Relaxed structures from a DFT study of interstitial H near the interface of nitrided SiO2 on the polar faces of 4H-SiC

They can include metastable forms and reference structures, such as a clean host or a free molecule. Learned potentials proposed many of the starting structures, and made any amorphous part.

A periodic cell (C83H4N13O62Si122, charge +1), relaxed in r2SCAN:
284
Lattice="11.0972 0 0 -0.4268 11.089 0 -0.4669 -0.38 26.8402" pbc="T T T"
Si 5.907 4.864 0.468
C 7.991 0.743 0.567
C 2.058 2.09 0.7
C 3.314 7.313 0.733
C 0.212 7.975 0.681
C 10.143 2.968 0.817
C 6.374 6.712 0.761
N 5.029 1.424 0.93
C 1.247 5.09 0.88
N 8.398 8.838 0.904
N 5.419 9.607 0.893
N 2.472 10.28 0.947
N 10.563 11.009 0.91
N 7.103 3.681 1.024
N 4.256 4.352 0.959
N 9.262 5.862 1.017
Si 9.742 1.167 1.321
Si 3.792 2.637 1.349
Si 5.043 7.903 1.335
Si 2.01 8.58 1.325
Si 10.066 9.328 1.303
Si 7.118 10.05 1.271
Si 1.599 0.358 1.364
Si 6.692 1.951 1.37
Si 0.788 3.361 1.421
Si 8.802 4.183 1.446
Si 2.979 5.558 1.446
Si 8.063 7.13 1.411
Si 4.155 10.794 1.368
Si -0.136 6.282 1.469
C 9.696 1.16 3.225
C 4.995 7.822 3.237
C 2.002 8.528 3.231
C 10.141 9.271 3.218
C 7.143 10.057 3.2
C 1.592 0.409 3.253
C 6.73 1.887 3.256
C 3.723 2.631 3.252
C 0.765 3.358 3.293
C 8.857 4.113 3.311
C 2.894 5.586 3.31
C -0.104 6.316 3.322
C 8.002 7.094 3.289
C 4.154 10.772 3.257
C 5.873 4.852 3.584
Si 6.29 0.163 3.889
Si 3.295 0.9 3.893
Si 0.314 1.631 3.891
Si 8.428 2.378 3.903
Si 5.43 3.079 3.897
Si 2.464 3.856 3.923
Si 10.576 4.588 3.929
Si 7.622 5.371 3.923
Si 4.565 6.126 3.915
Si 1.599 6.821 3.914
Si 9.713 7.573 3.915
Si 6.713 8.33 3.879
Si 3.71 9.049 3.882
Si 0.735 9.769 3.879
Si 8.853 10.514 3.858
C 6.286 0.163 5.787
C 3.299 0.902 5.787
C 0.31 1.631 5.781
C 8.425 2.374 5.792
C 5.44 3.119 5.81
C 2.454 3.858 5.804
C 10.562 4.594 5.806
C 7.568 5.348 5.826
C 4.589 6.087 5.822
C 1.597 6.818 5.802
C 9.701 7.564 5.799
C 6.707 8.311 5.782
C 3.716 9.036 5.784
C 0.738 9.762 5.777
C 8.848 10.504 5.762
Si 1.589 0.395 6.404
Si 9.704 1.13 6.402
Si 6.725 1.876 6.425
Si 3.724 2.621 6.42
Si 0.742 3.356 6.416
Si 8.855 4.099 6.414
Si 5.861 4.847 6.438
Si 2.87 5.585 6.425
Si -0.119 6.33 6.42
Si 7.994 7.088 6.428
Si 5.005 7.824 6.427
Si 2.015 8.541 6.432
Si 10.13 9.285 6.42
Si 7.142 10.027 6.416
Si 4.149 10.759 6.421
C 1.591 0.388 8.281
C 9.697 1.127 8.277
C 6.713 1.887 8.31
C 3.741 2.627 8.295
C 0.743 3.359 8.293
C 8.834 4.113 8.285
C 5.856 4.844 8.318
C 2.884 5.586 8.301
C -0.127 6.331 8.293
C 7.988 7.066 8.317
C 4.998 7.8 8.314
C 2.011 8.534 8.325
C 10.127 9.283 8.309
C 7.135 10.018 8.305
C 4.146 10.752 8.313
Si -0.11 -0.084 8.943
Si 7.995 0.65 8.942
Si 5.004 1.388 8.947
Si 2.037 2.1 8.894
Si 10.101 2.857 8.875
Si 7.138 3.615 8.946
Si 1.166 5.117 8.899
Si 9.275 5.828 8.943
Si 8.421 8.797 8.948
Si 4.15 4.35 8.956
Si 6.279 6.57 8.953
Si 3.292 7.304 8.965
Si 0.298 8.045 8.961
Si 5.427 9.52 8.953
Si 2.435 10.258 8.961
C 10.088 2.857 10.723
C -0.108 -0.077 10.844
C 7.992 0.653 10.835
C 4.997 1.386 10.836
C 2.047 2.09 10.752
C 7.143 3.617 10.836
C 1.168 5.127 10.758
C 9.274 5.82 10.841
C 6.278 6.565 10.845
C 8.419 8.798 10.837
C 5.418 9.503 10.848
C 4.149 4.349 10.858
C 3.283 7.291 10.867
C 0.282 8.038 10.865
C 2.426 10.25 10.866
Si 0.735 3.355 11.16
Si 9.711 1.162 11.45
Si 7.993 7.067 11.449
Si 1.59 0.412 11.509
Si 6.704 1.891 11.45
Si 3.708 2.62 11.467
Si 8.868 4.084 11.455
Si 5.867 4.841 11.487
Si 2.848 5.561 11.498
Si -0.12 6.298 11.501
Si 4.988 7.771 11.504
Si 1.987 8.517 11.496
Si 10.121 9.3 11.488
Si 7.124 10.017 11.462
Si 4.143 10.744 11.466
C 0.732 3.347 12.885
C 9.725 1.188 13.347
C 6.686 1.899 13.314
C 7.996 7.074 13.309
C 7.114 10.023 13.344
C 4.138 10.726 13.348
C 3.688 2.627 13.369
C 8.899 4.066 13.374
C 5.901 4.846 13.396
C 2.824 5.52 13.428
C -0.131 6.271 13.45
C 4.967 7.738 13.423
C 1.967 8.503 13.376
C 10.111 9.328 13.395
C 1.588 0.431 13.491
Si 6.258 0.171 13.944
Si 0.359 1.854 13.909
Si 8.404 2.372 13.947
Si 2.216 3.753 13.897
Si -0.376 4.403 13.917
Si 7.655 5.348 13.937
Si 3.682 8.999 13.938
Si 3.33 0.9 13.994
Si 5.423 3.139 13.994
Si 9.671 7.601 13.974
Si 6.697 8.28 13.983
Si 8.804 10.568 13.96
Si 4.548 5.975 14.064
Si 1.565 6.75 14.085
Si 0.716 9.758 14.083
C 0.74 3.317 15.202
H 6.707 8.279 15.463
O 3.624 0.97 15.612
O 8.381 2.195 15.586
O 7.921 5.478 15.551
O 3.482 8.959 15.559
O 8.554 10.748 15.596
N 6.3 0.406 15.683
O 4.535 5.674 15.699
N 9.483 7.801 15.684
N 5.374 3.1 15.751
N 0.731 9.44 15.83
N 1.626 6.808 15.856
Si 7.914 0.755 16.215
Si 5.047 1.452 16.271
H 0.727 3.29 16.291
Si 2.131 8.446 16.303
Si 8.957 6.345 16.448
Si 4.992 4.486 16.737
O 10.332 5.462 16.681
Si -0.632 8.795 16.715
Si 0.596 6.259 17.159
O 6.087 5.172 17.727
O 0.019 7.685 17.72
O 7.884 0.851 17.796
O 3.886 3.893 17.809
O 8.183 6.781 17.77
O 2.602 8.406 17.825
O 4.858 1.457 17.873
O 9.763 9.7 17.856
Si 6.831 6.353 18.541
O 1.143 5.649 18.578
Si 3.955 2.534 18.704
O 5.905 7.671 18.722
O 0.212 0.67 18.906
O 2.465 1.973 18.966
Si 7.576 0.358 19.299
O 5.971 10.328 19.346
O 2.015 10.408 19.337
Si 9.97 10.46 19.267
Si 2.43 8.846 19.357
Si 1.681 0.727 19.593
Si 5.484 8.828 19.78
O 8.514 10.787 19.816
O 7.38 5.812 19.955
O 10.086 6.141 20.038
Si 0.623 6.375 19.978
O 3.892 8.773 20.036
O 4.673 2.682 20.126
O 1.366 7.839 20.061
O 7.366 1.697 20.175
O -0.416 9.794 20.605
Si 8.757 5.503 20.746
O 8.773 3.88 20.953
O 1.435 0.813 21.207
O 6.181 8.438 21.183
Si 7.793 2.667 21.411
O 1.115 5.687 21.356
Si 5 2.381 21.667
Si 0.2 10.643 21.869
O 6.362 3.223 21.991
O 5.406 0.867 22.124
O 8.634 6.195 22.194
O 7.596 10.372 22.219
O 8.574 1.804 22.548
O 3.61 2.639 22.455
Si 6.606 9.151 22.552
O 10.52 0.059 22.802
O 1.236 9.851 22.845
Si 8.957 0.306 23.035
Si 1.171 5.692 22.958
O 1.49 4.146 23.318
O 5.332 9.706 23.376
O 6.422 5.61 23.471
Si 7.73 6.553 23.461
O 2.296 6.72 23.505
O 7.344 8.102 23.492
Si 5.278 0.139 23.567
Si 2.887 3.425 23.652
O -0.175 6.13 23.736
O 3.928 4.618 23.882
O 3.73 0.126 23.953
Si 2.053 10.24 24.2
Si 5.164 5.436 24.443
O 8.631 0.005 24.615
O 4.622 6.961 24.731
O 6.141 0.855 24.768
O 8.544 6.381 24.841
Si 3.033 7.341 24.789
O 2.551 2.495 24.942
O 2.653 8.902 24.885
Si 10.082 6.02 25.109
O 1.533 0.027 25.19
O -0.1 2.046 25.229
O 8.252 2.38 25.378
Si 7.593 0.871 25.517
O 10.043 4.433 25.488
Si 1.406 1.583 25.657
O 5.606 4.519 25.702
Si 9.737 2.883 25.829
O -0.34 7.149 26.115
O 2.553 6.621 26.175
H 0.831 4.718 26.631
H 6.029 6.651 26.559

A periodic cell (C83H4N13O62Si122, charge +1), relaxed in HSE06:
284
Lattice="11.0972 0 0 -0.4268 11.089 0 -0.4669 -0.38 26.8402" pbc="T T T"
C 7.981 0.705 0.556
C 2.023 2.062 0.727
C 3.276 7.292 0.696
C 0.203 7.949 0.675
C 10.125 2.935 0.814
C 6.321 6.52 0.77
N 4.994 1.374 0.945
C 1.219 5.052 0.874
N 8.356 8.793 0.913
N 5.393 9.57 0.888
N 10.536 10.966 0.913
N 7.08 3.596 0.994
N 4.189 4.284 0.996
N 9.196 5.828 0.973
N 2.441 10.252 0.958
Si 9.721 1.121 1.327
Si 5.006 7.862 1.299
Si 1.994 8.559 1.346
Si 10.04 9.291 1.315
Si 7.083 10.024 1.276
Si 1.571 0.326 1.377
Si 6.662 1.884 1.371
Si 3.752 2.587 1.387
Si 0.765 3.325 1.447
Si 2.951 5.518 1.445
Si 4.127 10.759 1.385
Si 8.737 4.038 1.488
Si 5.828 4.777 1.464
Si -0.089 6.271 1.489
Si 7.965 7.147 1.474
C 9.677 1.134 3.224
C 4.986 7.772 3.209
C 1.982 8.496 3.236
C 10.119 9.237 3.217
C 7.12 10.031 3.198
C 1.57 0.379 3.26
C 6.702 1.854 3.255
C 3.705 2.591 3.274
C 0.74 3.333 3.304
C 8.825 4.094 3.317
C 5.848 4.827 3.318
C 2.874 5.565 3.305
C -0.141 6.284 3.315
C 7.976 7.051 3.305
C 4.132 10.732 3.265
Si 6.265 0.139 3.898
Si 3.279 0.869 3.909
Si 0.294 1.602 3.901
Si 8.397 2.342 3.911
Si 5.417 3.086 3.917
Si 2.449 3.828 3.93
Si 10.547 4.554 3.939
Si 7.54 5.324 3.948
Si 4.574 6.064 3.924
Si 1.587 6.788 3.921
Si 9.685 7.546 3.926
Si 6.683 8.305 3.884
Si 3.701 9.006 3.88
Si 0.716 9.741 3.887
Si 8.829 10.487 3.861
C 6.269 0.137 5.79
C 3.283 0.873 5.794
C 0.294 1.607 5.784
C 8.406 2.351 5.79
C 5.426 3.093 5.796
C 2.442 3.834 5.804
C 10.542 4.57 5.806
C 7.551 5.324 5.813
C 4.574 6.063 5.801
C 1.577 6.789 5.8
C 9.682 7.537 5.798
C 6.689 8.282 5.778
C 3.703 9.002 5.779
C 0.72 9.736 5.777
C 8.83 10.479 5.759
Si 1.575 0.37 6.407
Si 9.685 1.109 6.403
Si 6.699 1.859 6.428
Si 3.721 2.599 6.421
Si 0.731 3.334 6.418
Si 8.827 4.084 6.418
Si 5.843 4.822 6.434
Si 2.869 5.562 6.424
Si -0.135 6.304 6.421
Si 7.973 7.05 6.431
Si 4.986 7.784 6.429
Si 2 8.514 6.43
Si 10.113 9.26 6.421
Si 7.123 10 6.417
Si 4.134 10.728 6.423
C 1.579 0.365 8.28
C 9.684 1.104 8.274
C 6.702 1.863 8.308
C 3.729 2.604 8.292
C 0.731 3.338 8.291
C 8.822 4.09 8.281
C 5.843 4.822 8.313
C 2.873 5.564 8.294
C -0.138 6.31 8.288
C 7.976 7.046 8.313
C 4.988 7.779 8.312
C 2 8.511 8.32
C 10.114 9.261 8.306
C 7.122 9.995 8.302
C 4.134 10.727 8.312
Si -0.121 -0.104 8.939
Si 7.982 0.63 8.938
Si 4.992 1.367 8.943
Si 2.031 2.079 8.89
Si 10.088 2.838 8.869
Si 7.126 3.594 8.941
Si 1.159 5.097 8.893
Si 9.263 5.806 8.938
Si 6.267 6.548 8.949
Si 8.408 8.774 8.944
Si 4.139 4.328 8.954
Si 3.283 7.28 8.961
Si 0.287 8.023 8.956
Si 5.415 9.496 8.951
Si 2.425 10.236 8.958
C 2.042 2.069 10.745
C 10.081 2.837 10.712
C 1.162 5.11 10.748
C -0.112 -0.095 10.837
C 7.985 0.636 10.829
C 4.989 1.368 10.832
C 7.135 3.6 10.829
C 9.269 5.803 10.832
C 6.272 6.547 10.838
C 8.411 8.782 10.831
C 5.41 9.486 10.845
C 4.144 4.331 10.855
C 3.276 7.272 10.861
C 0.275 8.019 10.857
C 2.419 10.231 10.863
Si 0.729 3.336 11.143
Si 9.706 1.146 11.437
Si 6.696 1.875 11.441
Si 8.863 4.065 11.439
Si 7.987 7.05 11.436
Si 1.587 0.397 11.505
Si 3.701 2.603 11.463
Si 5.862 4.824 11.481
Si 2.842 5.542 11.492
Si -0.124 6.278 11.49
Si 4.982 7.753 11.495
Si 1.981 8.497 11.486
Si 10.115 9.283 11.476
Si 7.115 10.002 11.455
Si 4.136 10.729 11.462
C 0.732 3.331 12.864
C 9.725 1.174 13.331
C 6.681 1.888 13.306
C 7.997 7.062 13.297
C 7.106 10.013 13.336
C 4.134 10.715 13.348
C 3.685 2.616 13.368
C 8.902 4.052 13.352
C 5.904 4.834 13.391
C 2.823 5.504 13.425
C -0.13 6.254 13.438
C 4.966 7.723 13.411
C 1.965 8.487 13.366
C 10.11 9.316 13.381
C 1.589 0.42 13.487
Si 6.253 0.165 13.943
Si 0.356 1.843 13.888
Si 8.405 2.36 13.922
Si 2.208 3.738 13.881
Si -0.374 4.384 13.894
Si 7.665 5.335 13.92
Si 3.681 8.986 13.923
Si 8.8 10.557 13.941
Si 3.333 0.892 14.003
Si 5.419 3.131 13.989
Si 9.677 7.587 13.953
Si 6.697 8.267 13.966
Si 4.551 5.963 14.055
Si 1.566 6.736 14.077
Si 0.716 9.746 14.063
C 0.732 3.301 15.177
H 6.712 8.263 15.445
O 7.963 5.46 15.53
O 3.485 8.947 15.543
O 3.641 0.976 15.624
O 8.388 2.193 15.559
O 8.548 10.742 15.573
N 6.299 0.418 15.684
N 5.373 3.109 15.749
O 4.553 5.677 15.694
N 9.509 7.782 15.665
N 0.737 9.431 15.806
N 1.636 6.803 15.852
Si 7.921 0.758 16.184
Si 5.056 1.472 16.287
H 0.716 3.272 16.264
Si 2.131 8.445 16.28
Si 8.998 6.324 16.423
Si 5.02 4.5 16.734
O 10.37 5.449 16.684
Si -0.614 8.779 16.692
Si 0.617 6.263 17.163
O 6.136 5.178 17.708
O 8.241 6.766 17.75
O 0.035 7.685 17.714
O 7.919 0.866 17.764
O 3.937 3.937 17.845
O 2.586 8.446 17.807
O 9.793 9.702 17.825
O 4.906 1.521 17.904
Si 6.896 6.343 18.522
O 1.171 5.661 18.588
O 5.984 7.669 18.707
O 0.29 0.664 18.838
Si 4.007 2.591 18.754
O 2.525 1.996 18.971
Si 10.026 10.478 19.216
Si 7.634 0.375 19.263
Si 2.477 8.864 19.345
O 6.041 10.334 19.319
O 2.08 10.428 19.385
Si 1.732 0.748 19.573
Si 5.545 8.836 19.738
O 9.011 -0.257 19.777
O 7.468 5.802 19.929
Si 0.711 6.377 20.005
O 3.956 8.774 19.973
O 7.429 1.717 20.136
O 10.176 6.2 20.135
O 1.442 7.842 20.077
O 4.63 2.789 20.227
O -0.369 9.826 20.566
Si 8.832 5.502 20.74
O 8.951 3.876 20.853
O 1.429 0.876 21.175
O 6.213 8.462 21.156
Si 7.939 2.696 21.326
O 1.252 5.659 21.365
Si 5.155 2.603 21.735
Si 0.221 10.689 21.827
O 6.571 3.374 21.89
O 5.458 1.063 22.164
O 8.594 6.102 22.22
O 7.628 10.412 22.172
O 8.661 1.834 22.498
Si 6.625 9.206 22.506
O 10.545 0.057 22.786
O 4.043 3.112 22.779
O 1.27 9.924 22.803
Si 8.989 0.331 23.001
Si 1.365 5.772 22.959
O 5.353 9.814 23.289
O 2.387 6.919 23.45
O 7.362 8.147 23.438
Si 5.3 0.238 23.542
O 1.895 4.37 23.524
Si 7.755 6.601 23.477
O 6.431 5.7 23.707
O -0.035 6.088 23.71
O 3.742 0.216 23.886
Si 3.233 3.659 24.045
Si 2.046 10.366 24.156
O 8.636 0.032 24.575
O 4.606 7.316 24.735
O 6.149 0.882 24.79
O 4.233 4.681 24.81
O 8.687 6.532 24.792
Si 3.008 7.531 24.799
Si 5.321 5.866 24.852
O 2.566 9.058 24.931
Si 10.19 6.064 25.046
O 1.523 0.152 25.128
O 2.67 2.553 25.087
O -0.026 2.21 25.225
O 8.282 2.38 25.367
Si 7.608 0.874 25.511
O 9.954 4.508 25.535
Si 1.447 1.668 25.685
Si 9.746 2.913 25.833
O 2.533 6.719 26.134
O -0.286 7.139 26.124
O 6.159 5.878 26.241
H 0.804 4.682 26.627
H 8.662 5.422 26.791

A periodic cell (C83H4N13O62Si122, charge -1), relaxed in HSE06:
284
Lattice="11.0972 0 0 -0.4268 11.089 0 -0.4669 -0.38 26.8402" pbc="T T T"
C 8.016 0.729 0.585
C 2.061 2.079 0.725
C 0.228 7.974 0.716
C 10.161 2.963 0.838
Si 5.903 4.881 0.819
C 6.396 6.763 0.835
C 3.325 7.316 0.769
N 4.173 4.325 0.946
C 1.236 5.096 0.913
N 8.421 8.851 0.94
N 5.429 9.628 0.927
N 10.581 11.006 0.943
N 5.04 1.43 0.959
N 7.177 3.619 0.986
N 9.269 5.867 1.049
N 2.484 10.281 0.982
Si 9.759 1.165 1.348
Si 10.082 9.33 1.341
Si 7.133 10.053 1.305
Si 1.612 0.357 1.401
Si 6.719 1.959 1.388
Si 3.791 2.649 1.378
Si 0.797 3.362 1.449
Si 5.058 7.923 1.389
Si 2.025 8.58 1.371
Si 4.171 10.814 1.408
Si 8.8 4.169 1.47
Si 2.978 5.541 1.474
Si -0.14 6.281 1.509
Si 8.078 7.146 1.469
C 9.709 1.169 3.248
C 7.153 10.072 3.227
C 1.608 0.419 3.285
C 6.737 1.902 3.27
C 3.738 2.643 3.273
C 0.773 3.369 3.318
C 8.861 4.128 3.331
C 5.886 4.892 3.255
C 2.909 5.6 3.334
C 8.019 7.108 3.331
C 5 7.839 3.275
C 2.014 8.539 3.267
C 10.157 9.279 3.251
C 4.163 10.783 3.29
C -0.093 6.327 3.357
Si 6.299 0.192 3.904
Si 3.318 0.927 3.912
Si 0.325 1.644 3.907
Si 8.429 2.397 3.908
Si 5.465 3.194 3.864
Si 2.482 3.87 3.932
Si 10.57 4.598 3.943
Si 7.541 5.363 3.906
Si 4.641 6.08 3.897
Si 1.622 6.822 3.934
Si 9.717 7.576 3.942
Si 6.721 8.338 3.896
Si 3.727 9.055 3.908
Si 0.749 9.779 3.903
Si 8.862 10.524 3.874
C 6.296 0.177 5.805
C 3.311 0.916 5.808
C 0.321 1.644 5.799
C 8.434 2.388 5.802
C 5.454 3.135 5.786
C 2.468 3.871 5.817
C 10.573 4.605 5.824
C 7.582 5.363 5.813
C 4.6 6.103 5.808
C 1.61 6.829 5.824
C 9.714 7.576 5.825
C 6.716 8.322 5.801
C 3.725 9.049 5.809
C 0.748 9.775 5.8
C 8.857 10.516 5.78
Si 1.604 0.41 6.409
Si 9.708 1.148 6.404
Si 6.721 1.905 6.415
Si 3.757 2.643 6.412
Si 0.758 3.372 6.419
Si 8.85 4.126 6.409
Si 5.874 4.863 6.412
Si 2.904 5.601 6.42
Si -0.105 6.34 6.423
Si 7.999 7.081 6.425
Si 5.011 7.817 6.425
Si 2.026 8.55 6.439
Si 10.138 9.295 6.427
Si 7.147 10.036 6.419
Si 4.16 10.771 6.426
C 1.601 0.399 8.291
C 9.706 1.138 8.285
C 6.723 1.898 8.313
C 3.752 2.639 8.298
C 0.753 3.37 8.304
C 8.844 4.122 8.288
C 5.865 4.855 8.315
C 2.895 5.596 8.306
C -0.116 6.341 8.303
C 7.998 7.077 8.325
C 5.008 7.811 8.323
C 2.02 8.544 8.338
C 10.136 9.294 8.322
C 7.143 10.029 8.316
C 4.156 10.762 8.325
Si -0.101 -0.072 8.939
Si 8.001 0.664 8.935
Si 5.014 1.402 8.94
Si 2.054 2.113 8.888
Si 10.107 2.872 8.869
Si 7.146 3.628 8.935
Si 4.163 4.361 8.947
Si 1.182 5.129 8.894
Si 9.283 5.836 8.937
Si 6.287 6.577 8.945
Si 8.427 8.804 8.943
Si 5.436 9.527 8.949
Si 3.304 7.311 8.961
Si 0.307 8.053 8.959
Si 2.445 10.268 8.958
C 10.096 2.864 10.72
C -0.099 -0.068 10.846
C 8.001 0.663 10.834
C 5.005 1.395 10.837
C 2.058 2.096 10.751
C 7.151 3.627 10.834
C 1.177 5.137 10.758
C 9.283 5.828 10.842
C 6.287 6.573 10.845
C 8.427 8.807 10.838
C 4.159 4.358 10.859
C 3.291 7.299 10.87
C 0.29 8.045 10.868
C 5.426 9.511 10.85
C 2.433 10.257 10.87
Si 0.744 3.363 11.142
Si 9.719 1.173 11.437
Si 6.713 1.902 11.436
Si 8.876 4.091 11.441
Si 8.001 7.075 11.436
Si 7.132 10.027 11.449
Si 1.599 0.422 11.499
Si 3.716 2.63 11.455
Si 5.876 4.849 11.476
Si 2.857 5.568 11.489
Si -0.111 6.303 11.49
Si 4.997 7.778 11.494
Si 1.995 8.522 11.487
Si 10.128 9.308 11.477
Si 4.152 10.752 11.455
C 0.74 3.353 12.867
C 9.735 1.195 13.34
C 6.693 1.907 13.306
C 8.005 7.082 13.302
C 7.12 10.031 13.335
C 4.144 10.731 13.343
C 3.695 2.636 13.363
C 8.91 4.072 13.366
C 5.912 4.852 13.393
C 2.831 5.524 13.428
C -0.125 6.275 13.446
C 4.975 7.742 13.42
C 1.973 8.507 13.374
C 10.118 9.335 13.389
C 1.595 0.439 13.486
Si 6.264 0.18 13.927
Si 0.366 1.864 13.889
Si 8.413 2.378 13.93
Si 2.218 3.758 13.879
Si -0.366 4.405 13.897
Si 7.668 5.355 13.921
Si 3.689 9.003 13.927
Si 8.811 10.577 13.943
Si 3.338 0.908 13.979
Si 5.429 3.146 13.98
Si 9.681 7.606 13.961
Si 6.706 8.288 13.966
Si 4.557 5.978 14.056
Si 1.57 6.752 14.078
Si 0.723 9.765 14.067
C 0.745 3.323 15.18
H 6.721 8.291 15.446
O 7.942 5.485 15.537
O 3.634 0.978 15.6
O 8.387 2.199 15.571
O 3.484 8.956 15.551
O 8.557 10.753 15.58
N 6.305 0.415 15.668
N 5.38 3.105 15.741
O 4.547 5.671 15.696
N 9.495 7.806 15.676
N 0.736 9.444 15.815
N 1.625 6.81 15.857
Si 7.919 0.76 16.188
Si 5.054 1.46 16.252
H 0.732 3.293 16.268
Si 2.128 8.449 16.281
Si 8.971 6.35 16.434
Si 5.006 4.485 16.727
O 10.341 5.468 16.687
Si -0.619 8.8 16.7
Si 0.597 6.272 17.165
O 6.105 5.165 17.719
O 0.018 7.694 17.715
O 7.895 0.846 17.77
O 3.912 3.896 17.815
O 8.195 6.777 17.758
O 2.585 8.425 17.808
O 9.801 9.717 17.845
O 4.866 1.463 17.855
Si 6.854 6.338 18.537
O 1.127 5.663 18.595
Si 3.971 2.531 18.7
O 5.922 7.649 18.721
O 0.222 0.687 18.903
O 2.478 1.972 18.947
Si 7.586 0.343 19.265
Si 2.428 8.853 19.34
O 5.988 10.308 19.303
O 2.019 10.415 19.34
Si 9.989 10.472 19.259
Si 1.69 0.737 19.59
Si 5.493 8.82 19.759
O 8.523 10.776 19.785
O 7.411 5.797 19.945
Si 0.631 6.381 20.008
O 3.899 8.772 19.994
O 7.369 1.674 20.143
O 4.67 2.657 20.13
O 10.096 6.141 20.102
O 1.368 7.85 20.051
O -0.4 9.826 20.605
Si 8.763 5.464 20.771
O 8.804 3.834 20.901
O 1.446 0.837 21.198
O 6.171 8.451 21.166
Si 7.81 2.638 21.378
O 1.148 5.724 21.386
Si 5.024 2.405 21.677
O 6.398 3.246 21.934
Si 0.217 10.671 21.876
O 5.442 0.904 22.151
O 8.58 6.07 22.244
O 7.67 10.29 22.224
O 8.559 1.756 22.512
O 3.662 2.702 22.478
Si 6.619 9.12 22.55
O 10.535 0.082 22.802
O 1.257 9.885 22.841
Si 8.966 0.278 23.045
Si 1.218 5.703 22.996
O 1.548 4.157 23.318
O 5.369 9.729 23.36
Si 7.716 6.477 23.534
O 2.349 6.718 23.535
O 7.283 8.01 23.459
Si 5.311 0.155 23.587
Si 2.929 3.434 23.711
O 6.454 5.5 23.689
O -0.126 6.129 23.776
O 3.757 0.133 23.935
O 3.965 4.594 24.029
Si 2.081 10.252 24.205
O 8.626 -0.018 24.61
Si 5.183 5.391 24.675
O 6.17 0.849 24.788
O 4.649 6.951 24.801
Si 3.072 7.346 24.831
O 2.553 2.459 24.939
O 8.61 6.444 24.863
O 2.696 8.913 24.851
O 1.558 0.022 25.196
O -0.075 2.051 25.248
Si 10.124 6.027 25.156
O 8.305 2.348 25.364
O 10.047 4.433 25.494
Si 7.621 0.862 25.553
Si 1.418 1.572 25.694
Si 9.761 2.881 25.862
O 5.543 4.555 25.972
O 2.549 6.684 26.215
O -0.312 7.152 26.161
H 6.046 6.649 26.623
H 0.824 4.725 26.666
